Relaxed crystal structures

Rb2CeCl6 (Fm-3m), relaxed in r2SCAN+rVV10:
{"group": "Fm-3m", "cell": {"a": 10.286}, "sites": [["Rb", "8c", 0.25, 0.25, 0.25], ["Ce", "4a", 0, 0, 0], ["Cl", "24e", 0.2536, 0, 0]]}

Rb2TiBr6 (Fm-3m), relaxed in r2SCAN:
{"group": "Fm-3m", "cell": {"a": 10.563}, "sites": [["Rb", "8c", 0.25, 0.25, 0.25], ["Ti", "4a", 0, 0, 0], ["Br", "24e", 0.2383, 0, 0]]}
